Relaxed surfaces of Li12Zr26N39 (P-3)

Miller indices refer to the conventional cell with roughly a = 11.7 Å, c = 7.4 Å. A slab's termination, or an adsorbate's site, needn't be the most stable one. Unless it was free, the lattice is the bulk crystal's, which may come from another functional.

A (0001) slab (24 Li, 78 N and 52 Zr atoms), relaxed in r2SCAN:
154
Lattice="11.7535 0 0 -5.8767 10.1788 0 0 0 30.5131" pbc="T T F"
Li 3.102 0.734 7.915
Li 6.346 1.518 7.941
Li 9.566 2.32 7.915
Li 4.018 3.924 7.941
Li 7.266 4.737 7.941
Li 4.961 7.125 7.915
N 4.535 2.098 8.881
N 7.67 2.878 8.881
N 5.426 5.203 8.881
N 9.934 0.623 9.024
N 1.449 1.265 9.024
N -0.951 3.579 8.977
N 2.364 4.396 8.992
N -3.252 5.933 8.992
N 0 6.786 8.96
N 3.253 7.566 8.977
N 6.247 8.292 9.024
N -2.302 9.213 8.977
N 0.888 10.028 8.992
Zr 0.473 4.948 9.757
Zr -1.828 7.295 9.757
Zr 1.355 8.114 9.757
Zr -0.375 1.818 9.938
Zr 4.489 8.945 9.938
Zr -4.115 9.594 9.938
Zr 4.962 0.218 9.986
Zr 8.154 1.045 10.015
Zr 2.705 2.594 10.015
Zr 5.877 3.393 10.026
Zr 9.083 4.188 9.986
Zr 3.585 5.772 9.986
Zr 6.771 6.539 10.015
N -1.367 5.478 11.306
N 1.816 6.256 11.306
N -0.449 8.623 11.306
N 0 0 11.422
N 3.192 0.783 11.423
N 6.325 1.609 11.407
N 9.479 2.373 11.423
N 0.938 3.12 11.364
N 4.108 3.896 11.407
N 7.197 4.673 11.407
N 4.959 7.023 11.423
N -3.644 7.806 11.364
N 2.705 9.431 11.364
Zr 0 6.786 12.686
Zr -0.899 3.666 12.77
Zr 2.249 4.427 12.812
Zr -3.167 6.017 12.812
Zr 3.152 7.567 12.77
Zr -2.252 9.125 12.77
Zr 0.918 9.913 12.812
Zr 9.97 0.532 12.859
Zr 1.352 1.278 12.859
Zr 4.524 2.076 12.861
Zr 7.694 2.88 12.861
Zr 5.413 5.223 12.861
Zr 6.308 8.369 12.859
N 0.454 4.988 13.739
N -1.783 7.292 13.739
N 1.33 8.077 13.739
N 4.983 0.238 13.795
N 8.14 1.035 13.822
N -0.457 1.888 13.763
N 2.703 2.612 13.822
N 9.056 4.197 13.795
N 3.591 5.744 13.795
N 6.787 6.531 13.822
N 4.47 8.839 13.763
N -4.014 9.631 13.763
N 5.877 3.393 13.854
Li 0.937 3.063 15.249
Li -1.326 5.485 15.195
Li 1.79 6.288 15.195
Li -3.692 7.836 15.249
Li -0.464 8.585 15.195
Li 2.755 9.459 15.249
Li 3.122 0.72 15.264
Li 6.34 1.594 15.318
Li 9.569 2.343 15.264
Li 4.087 3.891 15.318
Li 7.203 4.694 15.318
Li 4.94 7.115 15.264
N -0.911 3.647 16.691
N 2.285 4.435 16.718
N -3.179 5.982 16.718
N 0 6.786 16.659
N 3.173 7.567 16.691
N -2.263 9.144 16.691
N 0.893 9.941 16.718
N 9.89 0.548 16.75
N 1.406 1.339 16.75
N 4.547 2.101 16.774
N 7.66 2.887 16.774
N 5.423 5.19 16.774
N 6.334 8.291 16.75
Zr 4.959 0.266 17.701
Zr 8.129 1.054 17.743
Zr -0.431 1.81 17.654
Zr 2.725 2.612 17.743
Zr 9.044 4.162 17.701
Zr 0.464 4.956 17.652
Zr 3.627 5.751 17.701
Zr 6.776 6.513 17.743
Zr -1.817 7.299 17.652
Zr 1.353 8.103 17.652
Zr 4.525 8.901 17.654
Zr -4.094 9.647 17.654
Zr 5.877 3.393 17.828
N 0 0 19.091
N 3.171 0.747 19.149
N 9.521 2.373 19.149
N 0.918 3.156 19.09
N -1.32 5.506 19.106
N 1.769 6.282 19.106
N 4.938 7.059 19.149
N -3.602 7.806 19.09
N -0.448 8.569 19.106
N 2.685 9.395 19.09
N 6.326 1.556 19.207
N 4.061 3.923 19.207
N 7.243 4.7 19.207
Zr -0.894 3.64 20.498
Zr 2.292 4.406 20.527
Zr -3.207 5.991 20.527
Zr 0 6.786 20.487
Zr 3.172 7.584 20.498
Zr -2.278 9.134 20.498
Zr 0.915 9.961 20.527
Zr 9.991 0.585 20.575
Zr 1.388 1.234 20.575
Zr 6.251 8.36 20.575
Zr 4.522 2.065 20.756
Zr 7.704 2.884 20.756
Zr 5.404 5.23 20.756
N 4.989 0.151 21.521
N 8.178 0.966 21.537
N -0.371 1.887 21.489
N 2.624 2.613 21.537
N 9.128 4.245 21.521
N 3.513 5.783 21.521
N 6.828 6.6 21.537
N 4.428 8.914 21.489
N -4.057 9.556 21.489
N 5.877 3.393 21.553
N 0.451 4.976 21.632
N -1.793 7.3 21.632
N 1.342 8.081 21.632
Li 0.915 3.054 22.598
Li -1.389 5.442 22.572
Li 1.858 6.254 22.572
Li -3.69 7.859 22.598
Li -0.469 8.661 22.572
Li 2.774 9.445 22.598

A (0001) slab (24 Li, 78 N and 52 Zr atoms), relaxed in r2SCAN with the first 51 atoms held:
154
Lattice="11.7535 0 0 -5.8767 10.1788 0 0 0 29.0838" pbc="T T F"
Zr 4.522 2.08 12.844
Zr 7.691 2.877 12.844
Zr -0.907 3.662 12.805
Zr 2.254 4.428 12.834
Zr 5.417 5.222 12.844
Zr -3.169 6.013 12.834
Zr 0 6.786 12.819
Zr 3.158 7.563 12.805
Zr -2.252 9.133 12.805
Zr 0.915 9.917 12.834
Zr 9.965 0.519 12.859
Zr 1.344 1.29 12.859
Zr 6.322 8.37 12.859
N 4.983 0.256 13.813
N 8.146 1.041 13.825
N -0.462 1.873 13.77
N 2.705 2.603 13.825
N 5.877 3.393 13.825
N 9.04 4.187 13.813
N 0.452 4.968 13.805
N 3.607 5.736 13.813
N 6.779 6.534 13.825
N -1.8 7.304 13.805
N 1.349 8.086 13.805
N 4.486 8.842 13.77
N -4.024 9.643 13.77
Li 3.121 0.769 15.278
Li 6.336 1.561 15.292
Li 9.527 2.319 15.278
Li 0.895 3.088 15.273
Li 4.061 3.911 15.292
Li 7.233 4.707 15.292
Li -1.356 5.472 15.259
Li 1.816 6.268 15.259
Li 4.982 7.091 15.278
Li -3.65 7.86 15.273
Li -0.459 8.617 15.259
Li 2.755 9.41 15.273
N 4.528 2.093 16.746
N 7.677 2.875 16.746
N -0.902 3.645 16.726
N 2.269 4.443 16.738
N 5.425 5.211 16.746
N -3.164 5.992 16.738
N 0 6.786 16.726
N 3.171 7.575 16.726
N -2.269 9.138 16.726
N 0.894 9.923 16.738
N 9.9 0.536 16.78
N 1.391 1.337 16.78
N 6.339 8.306 16.78
Li 6.322 1.579 7.85
Li 4.083 3.914 7.85
Li 7.225 4.686 7.85
Li -1.355 5.478 7.835
Li 1.81 6.266 7.835
Li -0.455 8.613 7.835
Li 3.166 0.815 7.857
Li 9.465 2.334 7.857
Li 0.935 3.13 7.856
Li 4.999 7.03 7.857
Li -3.634 7.803 7.856
Li 2.698 9.424 7.856
N -0.903 3.637 8.835
N 0 6.786 8.844
N 3.178 7.578 8.835
N -2.275 9.143 8.835
N 9.873 0.542 8.923
N 1.41 1.358 8.923
N 4.528 2.094 8.871
N 7.676 2.875 8.871
N 2.267 4.446 8.858
N 5.426 5.211 8.871
N -3.16 5.993 8.858
N 6.347 8.279 8.923
N 0.893 9.919 8.858
Zr -0.441 1.801 9.941
Zr 4.538 8.896 9.941
Zr -4.097 9.661 9.941
Zr 4.963 0.259 10.001
Zr 8.129 1.047 10.029
Zr 2.719 2.615 10.029
Zr 5.877 3.393 10.014
Zr 9.047 4.169 10.001
Zr 0.462 4.961 9.996
Zr 3.619 5.751 10.001
Zr 6.782 6.517 10.029
Zr -1.811 7.299 9.996
Zr 1.35 8.098 9.996
N 0 0 11.321
N 3.177 0.784 11.335
N 6.316 1.567 11.35
N 9.486 2.359 11.335
N 0.905 3.145 11.33
N 4.076 3.926 11.35
N 7.239 4.686 11.35
N -1.358 5.488 11.318
N 1.803 6.259 11.318
N 4.967 7.035 11.335
N -3.606 7.823 11.33
N -0.445 8.611 11.318
N 2.701 9.39 11.33
Zr -0.446 1.81 17.748
Zr 4.533 8.887 17.748
Zr -4.086 9.661 17.748
Zr 4.962 0.259 17.776
Zr 8.126 1.045 17.796
Zr 2.719 2.619 17.796
Zr 5.877 3.393 17.789
Zr 9.048 4.168 17.776
Zr 0.455 4.958 17.766
Zr 3.62 5.752 17.776
Zr 6.785 6.515 17.796
Zr -1.811 7.306 17.766
Zr 1.356 8.094 17.766
N 0 0 19.087
N 3.17 0.782 19.11
N 6.32 1.566 19.119
N 9.492 2.354 19.11
N 0.905 3.141 19.106
N 4.073 3.923 19.119
N 7.238 4.69 19.119
N -1.352 5.478 19.094
N 1.808 6.268 19.094
N 4.969 7.043 19.11
N -3.609 7.824 19.106
N -0.456 8.611 19.094
N 2.704 9.392 19.106
Zr 9.945 0.523 20.668
Zr 1.357 1.305 20.668
Zr 4.519 2.087 20.685
Zr 7.686 2.87 20.685
Zr -0.902 3.652 20.659
Zr 2.26 4.438 20.677
Zr 5.425 5.222 20.685
Zr -3.164 6.002 20.677
Zr 0 6.786 20.662
Zr 3.165 7.572 20.659
Zr 6.328 8.351 20.668
Zr -2.264 9.134 20.659
Zr 0.903 9.917 20.677
N 4.97 0.256 21.467
N 8.139 1.04 21.468
N -0.451 1.826 21.455
N 2.708 2.61 21.468
N 5.877 3.393 21.476
N 9.047 4.176 21.467
N 0.449 4.961 21.459
N 3.613 5.747 21.467
N 6.783 6.529 21.468
N -1.805 7.31 21.459
N 1.356 8.087 21.459
N 4.521 8.875 21.455
N -4.069 9.656 21.455
